Relaxed structures from a DFT study of these cases:
- the reaction O-H* + HfCp2Me2 → O-Hf(C5H5)Me2* + CpH (HfCp2Me2 = bis(cyclopentadienyl)dimethylhafnium) on amorphous SiO2 with 4.1 OH per nm²
- the reaction O-H* + HfCp2Me2 → O-Hf(C5H5)2Me* + CH4 (HfCp2Me2 = bis(cyclopentadienyl)dimethylhafnium) on amorphous SiO2 with 4.1 OH per nm²
- bis(cyclopentadienyl)dimethylhafnium adsorbed on amorphous SiO2 with 4.1 OH per nm²

They can include metastable forms and reference structures, such as a clean host or a free molecule. Learned potentials proposed many of the starting structures, and made any amorphous part.

A slab (H12O60Si29), relaxed in r2SCAN+rVV10 with the first 34 atoms held:
101
Lattice="12.0481 0 0 -0.1842 12.0409 0 0 0 32.5" pbc="T T F"
H 6.495 8.504 6
H 1.397 2.37 6.221
H 5.891 4.253 6.189
H 11.44 11.547 6.236
O 0.269 11.59 6.618
O 0.771 2.226 6.933
O 8.161 3.645 7.092
H 10.634 4.226 7.212
Si 6.606 3.958 7.436
Si 6.571 8.685 7.449
Si 0.771 0.764 7.654
O 7.192 10.182 7.744
H 2.94 4.14 7.884
Si 9.444 3.98 8.027
O 5.941 2.668 8.148
O 7.549 7.546 8.092
O 5.076 8.57 8.086
O 2.237 0.405 8.21
O 6.488 5.182 8.481
O 9.145 0.083 8.704
O 11.695 0.874 8.784
O 9.067 5.368 8.81
O 3.884 10.753 8.875
O 9.703 2.679 8.951
Si 7.654 6.183 8.968
Si 7.948 10.878 9
Si 3.326 0.06 9.346
Si 10.2 1.178 9.301
Si 4.285 9.267 9.312
O 8.806 9.659 9.647
O 2.968 8.441 9.835
O 6.863 11.426 10.101
O 5.329 9.28 10.562
O 2.308 11.819 10.685
Si 3.017 4.298 9.329
O 3.016 5.893 9.456
O 4.472 1.164 9.661
Si 5.363 2.515 9.668
O 4.388 3.75 9.988
O 1.813 3.589 10.153
O 7.313 6.424 10.531
Si 2.849 7.019 10.573
O 6.524 2.616 10.816
O 10.34 1.093 10.903
Si 9.198 9.466 11.214
O 1.407 6.781 11.275
O 11.732 3.276 11.533
O 10.681 9.993 11.5
O 4.136 7.027 11.574
Si 1.301 3.314 11.668
O 8.996 7.956 11.713
Si 7.107 11.484 11.703
O 9.041 3.181 11.759
Si 10.455 2.37 11.904
Si 4.961 8.398 11.911
Si 7.615 2.436 12.002
Si 7.653 7.076 11.964
Si 2.005 0.28 12.141
O 7.951 0.858 12.068
O 8.181 10.359 12.103
O 1.946 1.914 12.218
O 0.326 11.788 12.37
O 6.407 7.995 12.495
O 1.692 4.572 12.641
Si 1.169 6.122 12.747
O 5.86 11.304 12.717
Si 11.423 10.574 12.813
O 3.97 9.256 12.851
O 7.933 6.019 13.143
O 11.708 6.154 13.337
O 2.758 11.616 13.268
O 10.714 1.842 13.398
O 0.228 9.324 13.37
O 7.156 2.771 13.528
O 1.963 7.179 13.707
O 10.347 11.231 13.865
Si 3.356 10.267 13.958
Si 1.158 8.445 14.374
H 7.997 10.315 14.433
Si 5.952 11.236 14.363
Si 10.341 0.699 14.473
Si 8.262 6.379 14.712
O 9.696 7.152 14.728
Si 7.398 1.826 14.836
O 6.259 0.696 14.935
O 8.803 1.019 14.887
Si 11.197 6.569 14.855
O 2.276 9.49 14.886
O 7.131 10.231 14.851
O 4.564 10.678 14.938
H 7.002 8.201 15.177
O 7.108 7.266 15.395
O 0.139 7.748 15.42
O 8.524 5.028 15.556
O 11.332 0.763 15.745
H 7.844 4.387 15.824
O 11.259 5.292 15.841
H 10.376 4.921 15.999
O 7.231 2.812 16.123
H 11.493 1.611 16.165
H 6.731 2.488 16.875

A slab (C11H24HfO60Si29), relaxed in r2SCAN+rVV10 with the first 34 atoms held:
125
Lattice="12.0481 0 0 -0.1842 12.0409 0 0 0 32.5" pbc="T T F"
H 6.495 8.504 6
H 1.397 2.37 6.221
H 5.891 4.253 6.189
H 11.44 11.547 6.236
O 0.269 11.59 6.618
O 0.771 2.226 6.933
O 8.161 3.645 7.092
H 10.634 4.226 7.212
Si 6.606 3.958 7.436
Si 6.571 8.685 7.449
Si 0.771 0.764 7.654
O 7.192 10.182 7.744
H 2.94 4.14 7.884
Si 9.444 3.98 8.027
O 5.941 2.668 8.148
O 7.549 7.546 8.092
O 5.076 8.57 8.086
O 2.237 0.405 8.21
O 6.488 5.182 8.481
O 9.145 0.083 8.704
O 11.695 0.874 8.784
O 9.067 5.368 8.81
O 3.884 10.753 8.875
O 9.703 2.679 8.951
Si 7.654 6.183 8.968
Si 7.948 10.878 9
Si 3.326 0.06 9.346
Si 10.2 1.178 9.301
Si 4.285 9.267 9.312
O 8.806 9.659 9.647
O 2.968 8.441 9.835
O 6.863 11.426 10.101
O 5.329 9.28 10.562
O 2.308 11.819 10.685
Si 3.027 4.297 9.328
O 3.037 5.894 9.437
O 4.469 1.163 9.658
Si 5.364 2.51 9.663
O 4.395 3.747 9.991
O 1.823 3.597 10.158
O 7.321 6.422 10.533
Si 2.857 7.012 10.559
O 6.539 2.591 10.787
O 10.345 1.106 10.906
O 1.408 6.753 11.244
Si 9.201 9.475 11.219
O 11.74 3.288 11.528
O 4.139 7.019 11.566
O 10.666 10.028 11.555
Si 1.309 3.316 11.67
O 9.005 7.96 11.711
Si 7.107 11.487 11.698
O 9.03 3.186 11.752
Si 10.452 2.392 11.9
Si 4.963 8.39 11.907
Si 7.606 2.433 11.996
Si 7.661 7.079 11.964
Si 2.004 0.275 12.147
O 7.951 0.854 12.091
O 8.17 10.354 12.101
O 1.953 1.914 12.22
O 0.326 11.796 12.42
O 6.41 7.988 12.492
O 1.716 4.573 12.648
Si 1.184 6.126 12.73
O 5.846 11.272 12.684
O 3.968 9.241 12.849
Si 11.364 10.637 12.885
O 7.955 6.034 13.151
O 11.734 6.117 13.347
O 2.778 11.611 13.259
O 10.71 1.902 13.404
O 7.08 2.8 13.48
O 0.122 9.379 13.507
O 1.945 7.238 13.654
O 10.264 11.342 13.893
Si 3.372 10.261 13.954
Si 5.986 11.208 14.323
H 4.574 4.608 14.351
Si 1.139 8.466 14.391
H 8.041 10.323 14.379
Si 10.282 0.821 14.521
H 4.052 1.713 14.607
Si 8.298 6.391 14.713
O 9.754 7.11 14.753
O 7.178 10.207 14.8
O 6.326 0.658 14.863
Si 7.298 1.944 14.867
Si 11.245 6.517 14.872
O 2.28 9.499 14.883
O 4.6 10.655 14.922
O 8.791 1.277 14.99
H 7.139 8.311 15.121
H 5.485 5.86 15.216
H 2.363 3.679 15.252
C 4.685 5.124 15.312
O 7.216 7.38 15.383
H 3.765 5.698 15.468
O 0.197 7.68 15.454
C 3.728 1.962 15.604
O 8.472 5.037 15.581
H 7.769 4.371 15.728
O 11.307 0.837 15.77
O 11.291 5.226 15.848
C 2.834 3 15.945
H 10.406 4.855 15.988
O 6.833 2.913 16.057
H 11.521 1.674 16.186
C 4.127 1.317 16.801
H 4.806 0.483 16.875
Hf 5.1 3.62 16.916
C 2.693 3.014 17.349
H 6.576 6.422 17.304
C 3.491 1.967 17.878
H 2.086 3.707 17.913
C 6.171 5.668 17.959
H 4.058 6.33 18.2
H 7.878 4.286 18.263
C 4.834 5.616 18.43
C 6.853 4.549 18.471
H 3.592 1.707 18.92
C 5.94 3.787 19.244
C 4.701 4.474 19.244
H 6.16 2.869 19.767
H 3.806 4.162 19.758

A slab (C11H24HfO60Si29), relaxed in r2SCAN+rVV10 with the first 34 atoms held:
125
Lattice="12.0481 0 0 -0.1842 12.0409 0 0 0 32.5" pbc="T T F"
H 6.495 8.504 6
H 1.397 2.37 6.221
H 5.891 4.253 6.189
H 11.44 11.547 6.236
O 0.269 11.59 6.618
O 0.771 2.226 6.933
O 8.161 3.645 7.092
H 10.634 4.226 7.212
Si 6.606 3.958 7.436
Si 6.571 8.685 7.449
Si 0.771 0.764 7.654
O 7.192 10.182 7.744
H 2.94 4.14 7.884
Si 9.444 3.98 8.027
O 5.941 2.668 8.148
O 7.549 7.546 8.092
O 5.076 8.57 8.086
O 2.237 0.405 8.21
O 6.488 5.182 8.481
O 9.145 0.083 8.704
O 11.695 0.874 8.784
O 9.067 5.368 8.81
O 3.884 10.753 8.875
O 9.703 2.679 8.951
Si 7.654 6.183 8.968
Si 7.948 10.878 9
Si 3.326 0.06 9.346
Si 10.2 1.178 9.301
Si 4.285 9.267 9.312
O 8.806 9.659 9.647
O 2.968 8.441 9.835
O 6.863 11.426 10.101
O 5.329 9.28 10.562
O 2.308 11.819 10.685
Si 3.025 4.297 9.328
O 3.032 5.894 9.44
O 4.469 1.163 9.658
Si 5.365 2.511 9.664
O 4.394 3.748 9.991
O 1.822 3.594 10.158
O 7.319 6.424 10.532
Si 2.856 7.013 10.561
O 6.536 2.594 10.793
O 10.343 1.104 10.906
Si 9.202 9.475 11.218
O 1.409 6.758 11.251
O 11.739 3.285 11.531
O 10.669 10.024 11.549
O 4.139 7.02 11.566
Si 1.308 3.315 11.671
O 9.004 7.961 11.71
Si 7.107 11.486 11.698
O 9.03 3.184 11.755
Si 10.452 2.388 11.902
Si 4.962 8.392 11.908
Si 7.604 2.434 12.001
Si 7.66 7.08 11.962
Si 2.006 0.275 12.147
O 7.947 0.854 12.093
O 8.174 10.356 12.101
O 1.953 1.913 12.222
O 0.328 11.793 12.417
O 6.409 7.99 12.493
O 1.715 4.572 12.648
Si 1.185 6.124 12.735
O 5.846 11.266 12.682
O 3.966 9.242 12.848
Si 11.37 10.629 12.879
O 7.954 6.031 13.146
O 11.733 6.12 13.349
O 2.779 11.615 13.262
O 10.709 1.892 13.405
O 7.089 2.801 13.49
O 0.131 9.371 13.494
O 1.949 7.231 13.662
O 10.272 11.329 13.889
Si 3.371 10.261 13.955
Si 5.983 11.208 14.322
Si 1.142 8.463 14.391
H 8.035 10.316 14.376
Si 10.286 0.805 14.519
H 4.495 4.549 14.492
Si 8.296 6.385 14.708
H 4.003 1.686 14.766
O 9.749 7.112 14.75
O 7.175 10.208 14.802
O 6.319 0.66 14.858
Si 7.307 1.933 14.87
Si 11.242 6.522 14.873
O 2.28 9.499 14.884
O 4.599 10.655 14.923
O 8.792 1.251 14.986
H 7.126 8.295 15.122
H 5.467 5.804 15.282
C 4.67 5.074 15.438
O 7.206 7.364 15.381
O 0.192 7.686 15.453
H 2.342 3.627 15.557
O 8.48 5.029 15.57
H 3.765 5.657 15.647
H 7.781 4.359 15.721
O 11.31 0.821 15.768
C 3.747 1.919 15.787
O 11.29 5.233 15.851
H 10.406 4.856 15.985
O 6.868 2.894 16.076
H 11.495 1.653 16.208
C 2.868 2.943 16.204
C 4.235 1.262 16.942
H 4.926 0.436 16.957
Hf 5.181 3.583 17.029
H 6.598 6.426 17.327
C 2.825 2.935 17.614
C 6.256 5.661 18.006
C 3.671 1.892 18.071
H 2.25 3.611 18.23
H 8.019 4.33 18.199
H 4.144 6.262 18.384
C 7.002 4.562 18.471
C 4.954 5.57 18.562
H 3.849 1.62 19.1
C 6.163 3.775 19.3
C 4.907 4.425 19.381
H 6.442 2.863 19.808
H 4.056 4.086 19.951

A slab (C7H22HfO60Si29), relaxed in r2SCAN+rVV10 with the first 34 atoms held:
119
Lattice="12.0481 0 0 -0.1842 12.0409 0 0 0 32.5" pbc="T T F"
H 6.495 8.504 6
H 1.397 2.37 6.221
H 5.891 4.253 6.189
H 11.44 11.547 6.236
O 0.269 11.59 6.618
O 0.771 2.226 6.933
O 8.161 3.645 7.092
H 10.634 4.226 7.212
Si 6.606 3.958 7.436
Si 6.571 8.685 7.449
Si 0.771 0.764 7.654
O 7.192 10.182 7.744
H 2.94 4.14 7.884
Si 9.444 3.98 8.027
O 5.941 2.668 8.148
O 7.549 7.546 8.092
O 5.076 8.57 8.086
O 2.237 0.405 8.21
O 6.488 5.182 8.481
O 9.145 0.083 8.704
O 11.695 0.874 8.784
O 9.067 5.368 8.81
O 3.884 10.753 8.875
O 9.703 2.679 8.951
Si 7.654 6.183 8.968
Si 7.948 10.878 9.001
Si 3.326 0.06 9.347
Si 10.2 1.178 9.301
Si 4.285 9.267 9.312
O 8.806 9.659 9.647
O 2.968 8.441 9.835
O 6.863 11.426 10.101
O 5.329 9.28 10.562
O 2.308 11.819 10.685
Si 3.008 4.289 9.331
O 2.984 5.884 9.477
O 4.47 1.166 9.663
Si 5.367 2.517 9.672
O 4.382 3.749 9.987
O 1.802 3.568 10.144
O 7.321 6.418 10.536
Si 2.841 7.024 10.58
O 6.527 2.625 10.816
O 10.357 1.093 10.901
Si 9.2 9.469 11.212
O 1.4 6.813 11.299
O 10.692 9.985 11.482
O 11.732 3.273 11.571
O 4.131 7.03 11.578
Si 1.3 3.308 11.665
O 9.003 7.956 11.712
Si 7.113 11.489 11.705
O 9.047 3.177 11.777
Si 10.453 2.353 11.924
Si 4.963 8.399 11.908
O 7.972 0.86 12.029
Si 7.614 2.433 12.012
Si 7.657 7.081 11.965
Si 2.011 0.284 12.14
O 8.184 10.359 12.101
O 1.954 1.917 12.224
O 0.337 11.783 12.373
O 6.408 7.996 12.489
O 1.71 4.582 12.616
O 5.874 11.327 12.733
Si 1.188 6.122 12.758
O 3.97 9.261 12.845
Si 11.434 10.562 12.794
O 7.941 6.051 13.171
O 0.258 9.307 13.329
O 2.768 11.634 13.273
O 10.716 1.803 13.409
O 11.733 6.127 13.388
O 7.146 2.747 13.529
O 1.98 7.168 13.734
Si 3.379 10.283 13.949
O 10.366 11.19 13.859
Si 1.185 8.46 14.357
Si 5.964 11.283 14.385
Si 10.318 0.657 14.483
H 8.028 10.427 14.548
Si 8.245 6.469 14.727
O 9.706 7.208 14.741
O 8.759 0.91 14.818
Si 7.411 1.842 14.882
H 0.672 3.468 14.91
Si 11.198 6.634 14.859
O 2.288 9.512 14.881
O 7.133 10.259 14.869
O 4.575 10.687 14.937
O 6.236 0.732 14.966
H 2.286 2.838 15.131
H 7.034 8.343 15.136
O 7.114 7.404 15.366
O 0.154 7.797 15.423
O 8.371 5.119 15.628
C 1.401 3.175 15.679
O 11.244 0.804 15.778
O 11.1 5.393 15.909
H 11.853 4.807 16.041
H 9.273 4.978 15.964
H 7.582 3.7 16.06
O 7.349 2.758 16.186
H 1.726 4.07 16.23
H 3.421 0.553 16.355
Hf 0.484 1.631 16.983
H 1.403 10.733 16.985
C 2.76 0.572 17.209
C 1.61 11.634 17.542
H 10.433 3.292 17.638
C 2.717 1.585 18.195
H 3.331 2.473 18.21
C 11.241 2.88 18.257
C 1.146 0.011 18.73
H 11.753 3.72 18.738
C 1.723 1.24 19.138
H 10.757 2.305 19.053
H 0.164 11.527 19.235
H 1.44 1.813 20.007

A slab (C7H22HfO60Si29), relaxed in r2SCAN+rVV10 with the first 34 atoms held:
119
Lattice="12.0481 0 0 -0.1842 12.0409 0 0 0 32.5" pbc="T T F"
H 6.495 8.504 6
H 1.397 2.37 6.221
H 5.891 4.253 6.189
H 11.44 11.547 6.236
O 0.269 11.591 6.618
O 0.771 2.226 6.933
O 8.161 3.645 7.092
H 10.633 4.226 7.212
Si 6.606 3.958 7.436
Si 6.571 8.685 7.449
Si 0.771 0.764 7.654
O 7.192 10.182 7.744
H 2.94 4.14 7.884
Si 9.444 3.98 8.027
O 5.941 2.668 8.148
O 7.549 7.546 8.092
O 5.076 8.57 8.086
O 2.237 0.405 8.21
O 6.488 5.182 8.481
O 9.145 0.083 8.704
O 11.695 0.874 8.784
O 9.067 5.368 8.81
O 3.884 10.753 8.875
O 9.703 2.679 8.951
Si 7.654 6.183 8.968
Si 7.948 10.878 9.001
Si 3.326 0.06 9.347
Si 10.2 1.178 9.301
Si 4.285 9.267 9.312
O 8.806 9.659 9.647
O 2.968 8.441 9.835
O 6.863 11.426 10.101
O 5.329 9.28 10.562
O 2.308 11.819 10.685
Si 3.007 4.289 9.331
O 2.98 5.883 9.479
O 4.47 1.166 9.662
Si 5.366 2.517 9.671
O 4.382 3.749 9.986
O 1.801 3.564 10.143
O 7.32 6.417 10.536
Si 2.839 7.025 10.581
O 6.527 2.625 10.815
O 10.357 1.093 10.901
Si 9.2 9.469 11.212
O 1.398 6.817 11.301
O 10.692 9.984 11.483
O 11.732 3.273 11.572
O 4.13 7.03 11.578
Si 1.301 3.308 11.665
O 9.002 7.956 11.711
Si 7.113 11.489 11.705
O 9.047 3.178 11.777
Si 10.453 2.353 11.924
Si 4.962 8.399 11.908
O 7.971 0.861 12.03
Si 7.614 2.433 12.012
Si 7.656 7.081 11.965
Si 2.011 0.284 12.14
O 8.184 10.359 12.101
O 1.953 1.916 12.225
O 0.338 11.782 12.374
O 6.407 7.996 12.489
O 1.714 4.583 12.612
O 5.873 11.327 12.732
Si 1.189 6.122 12.76
O 3.969 9.261 12.845
Si 11.433 10.562 12.796
O 7.941 6.051 13.171
O 0.256 9.307 13.333
O 2.769 11.634 13.274
O 10.716 1.804 13.409
O 11.735 6.123 13.393
O 7.146 2.749 13.528
O 1.98 7.169 13.735
Si 3.379 10.283 13.949
O 10.365 11.191 13.86
Si 1.185 8.46 14.36
Si 5.964 11.283 14.384
Si 10.317 0.659 14.484
H 8.029 10.431 14.548
Si 8.246 6.47 14.727
O 9.707 7.208 14.74
O 8.758 0.913 14.819
Si 7.409 1.844 14.881
H 0.635 3.476 14.889
Si 11.199 6.632 14.863
O 2.288 9.513 14.882
O 7.135 10.262 14.868
O 4.576 10.687 14.936
O 6.235 0.733 14.964
H 2.232 2.788 15.054
H 7.037 8.346 15.135
O 7.116 7.408 15.365
O 0.155 7.796 15.426
C 1.386 3.174 15.633
O 8.369 5.121 15.629
O 11.243 0.805 15.779
O 11.095 5.396 15.917
H 9.269 4.98 15.969
H 7.577 3.702 16.059
H 1.769 4.067 16.145
H 11.846 4.809 16.061
O 7.346 2.759 16.185
H 3.401 0.531 16.294
Hf 0.491 1.645 16.968
H 1.39 10.74 17.022
C 2.763 0.577 17.164
C 1.617 11.654 17.55
H 10.416 3.273 17.65
C 2.752 1.617 18.123
H 3.373 2.5 18.096
C 11.262 2.905 18.247
C 1.188 0.068 18.743
H 11.777 3.777 18.665
C 1.782 1.303 19.101
H 10.831 2.359 19.092
H 0.216 11.603 19.283
H 1.525 1.902 19.961

A slab (C12H28HfO60Si29), relaxed in r2SCAN+rVV10 with the first 34 atoms held:
130
Lattice="12.0481 0 0 -0.1842 12.0409 0 0 0 32.5" pbc="T T F"
H 6.495 8.504 6
H 1.397 2.37 6.221
H 5.891 4.253 6.189
H 11.44 11.547 6.236
O 0.269 11.59 6.618
O 0.771 2.226 6.933
O 8.161 3.645 7.092
H 10.634 4.226 7.212
Si 6.606 3.958 7.436
Si 6.571 8.685 7.449
Si 0.771 0.764 7.654
O 7.192 10.182 7.744
H 2.94 4.14 7.884
Si 9.444 3.98 8.027
O 5.941 2.668 8.148
O 7.549 7.546 8.092
O 5.076 8.57 8.086
O 2.237 0.405 8.21
O 6.488 5.182 8.481
O 9.145 0.083 8.704
O 11.695 0.874 8.784
O 9.067 5.368 8.81
O 3.884 10.753 8.875
O 9.703 2.679 8.951
Si 7.654 6.183 8.968
Si 7.948 10.878 9
Si 3.326 0.06 9.346
Si 10.2 1.178 9.301
Si 4.285 9.267 9.312
O 8.806 9.659 9.647
O 2.968 8.441 9.835
O 6.863 11.426 10.101
O 5.329 9.28 10.562
O 2.308 11.819 10.685
Si 3.023 4.302 9.33
O 3.02 5.896 9.468
O 4.471 1.164 9.662
Si 5.367 2.514 9.67
O 4.39 3.749 9.989
O 1.814 3.604 10.155
O 7.309 6.421 10.531
Si 2.849 7.024 10.581
O 6.53 2.613 10.815
O 10.355 1.092 10.902
Si 9.193 9.462 11.214
O 1.405 6.791 11.285
O 11.732 3.281 11.533
O 10.679 9.989 11.49
O 4.128 7.039 11.591
Si 1.298 3.323 11.665
O 8.996 7.949 11.709
Si 7.111 11.487 11.703
O 9.053 3.181 11.754
Si 10.463 2.364 11.908
Si 4.964 8.406 11.917
O 7.977 0.854 12.043
Si 7.629 2.43 11.996
Si 7.651 7.073 11.964
Si 1.998 0.287 12.133
O 8.17 10.347 12.103
O 1.951 1.923 12.208
O 0.318 11.801 12.356
O 6.409 7.997 12.496
O 1.675 4.581 12.652
O 5.866 11.338 12.729
Si 1.159 6.134 12.756
Si 11.42 10.581 12.798
O 3.986 9.271 12.865
O 7.925 6.02 13.148
O 0.251 9.339 13.34
O 2.752 11.629 13.262
O 10.737 1.843 13.403
O 11.699 6.169 13.355
O 7.188 2.756 13.523
O 1.956 7.182 13.727
O 10.341 11.224 13.846
Si 3.362 10.289 13.959
H 3.861 4.692 14.373
Si 1.16 8.472 14.368
Si 5.953 11.277 14.376
Si 10.364 0.693 14.479
H 2.919 2.005 14.535
H 7.995 10.351 14.478
H 4.887 3.297 14.595
Si 8.249 6.391 14.714
O 9.669 7.199 14.714
O 8.815 0.985 14.864
Si 7.436 1.834 14.851
Si 11.17 6.627 14.855
O 2.286 9.503 14.887
O 7.116 10.251 14.864
O 4.557 10.724 14.944
O 6.26 0.735 14.954
H 1 3.805 15.112
C 4.553 4.217 15.082
H 5.41 4.894 15.17
H 6.986 8.212 15.175
O 7.087 7.276 15.397
O 0.122 7.8 15.414
C 2.459 2.151 15.497
O 8.544 5.066 15.579
O 11.328 0.741 15.759
C 1.452 3.103 15.797
H 7.937 4.322 15.778
O 11.235 5.383 15.886
H 3.468 6.815 15.852
H 11.85 1.525 15.974
H 10.356 4.983 16.012
O 7.376 2.81 16.145
C 2.775 1.46 16.683
H 6.56 2.824 16.669
H 3.513 0.678 16.78
C 3.419 6.385 16.84
Hf 3.48 3.876 17.018
H 1.238 6.047 17.147
C 1.135 2.981 17.176
H 5.564 6.271 17.4
C 2.25 5.968 17.512
C 1.962 1.975 17.723
H 0.411 3.58 17.706
C 4.532 6.091 17.662
H 5.397 1.801 17.794
C 5.089 2.781 18.178
H 5.983 3.354 18.453
H 1.974 1.654 18.753
C 2.644 5.411 18.759
C 4.052 5.503 18.851
H 4.605 2.552 19.138
H 1.982 5.009 19.512
H 4.655 5.16 19.677

A slab (H12O60Si29), relaxed in r2SCAN+rVV10 with the first 34 atoms held:
101
Lattice="12.0481 0 0 -0.1842 12.0409 0 0 0 32.5" pbc="T T F"
H 6.495 8.504 6
H 1.397 2.37 6.221
H 5.891 4.253 6.189
H 11.44 11.547 6.236
O 0.269 11.59 6.618
O 0.771 2.226 6.933
O 8.161 3.645 7.092
H 10.634 4.226 7.212
Si 6.606 3.958 7.436
Si 6.571 8.685 7.449
Si 0.771 0.764 7.654
O 7.192 10.182 7.744
H 2.94 4.14 7.884
Si 9.444 3.98 8.027
O 5.941 2.668 8.148
O 7.549 7.546 8.092
O 5.076 8.57 8.086
O 2.237 0.405 8.21
O 6.488 5.182 8.481
O 9.145 0.083 8.704
O 11.695 0.874 8.784
O 9.067 5.368 8.81
O 3.884 10.753 8.875
O 9.703 2.679 8.951
Si 7.654 6.183 8.968
Si 7.948 10.878 9
Si 3.326 0.06 9.346
Si 10.2 1.178 9.301
Si 4.285 9.267 9.312
O 8.806 9.659 9.647
O 2.968 8.441 9.835
O 6.863 11.426 10.101
O 5.329 9.28 10.562
O 2.308 11.819 10.685
Si 3.016 4.297 9.329
O 3.015 5.893 9.455
O 4.472 1.164 9.66
Si 5.362 2.516 9.667
O 4.387 3.75 9.988
O 1.813 3.587 10.153
O 7.314 6.422 10.531
Si 2.849 7.019 10.572
O 6.524 2.615 10.813
O 10.338 1.092 10.903
Si 9.198 9.467 11.215
O 1.407 6.78 11.273
O 11.732 3.272 11.535
O 10.68 9.995 11.504
O 4.136 7.026 11.573
Si 1.301 3.312 11.668
O 8.996 7.956 11.712
Si 7.106 11.484 11.703
O 9.039 3.181 11.759
Si 10.453 2.369 11.904
Si 4.961 8.397 11.911
Si 7.613 2.437 12.001
Si 7.653 7.075 11.965
Si 2.006 0.279 12.142
O 7.947 0.859 12.071
O 8.18 10.36 12.104
O 1.948 1.913 12.219
O 0.325 11.789 12.371
O 6.407 7.995 12.494
O 1.691 4.572 12.64
Si 1.169 6.122 12.746
O 5.858 11.301 12.716
Si 11.423 10.575 12.817
O 3.969 9.254 12.851
O 7.934 6.022 13.146
O 11.709 6.154 13.337
O 2.757 11.614 13.268
O 10.709 1.842 13.399
O 0.228 9.326 13.373
O 7.15 2.774 13.526
O 1.963 7.179 13.706
O 10.35 11.233 13.873
Si 3.357 10.265 13.958
Si 1.16 8.443 14.375
H 7.993 10.304 14.411
Si 5.952 11.233 14.361
Si 10.336 0.701 14.477
Si 8.263 6.388 14.714
O 9.699 7.158 14.728
Si 7.392 1.827 14.831
O 7.135 10.229 14.846
O 6.259 0.693 14.933
O 8.797 1.019 14.889
Si 11.197 6.569 14.854
O 2.278 9.488 14.888
O 4.565 10.674 14.937
H 7.004 8.214 15.176
O 7.111 7.278 15.395
O 0.142 7.745 15.422
O 8.524 5.041 15.565
O 11.32 0.778 15.755
H 7.849 4.388 15.815
O 11.253 5.29 15.838
H 10.366 4.929 15.996
O 7.214 2.83 16.103
H 11.479 1.633 16.159
H 6.914 2.46 16.936
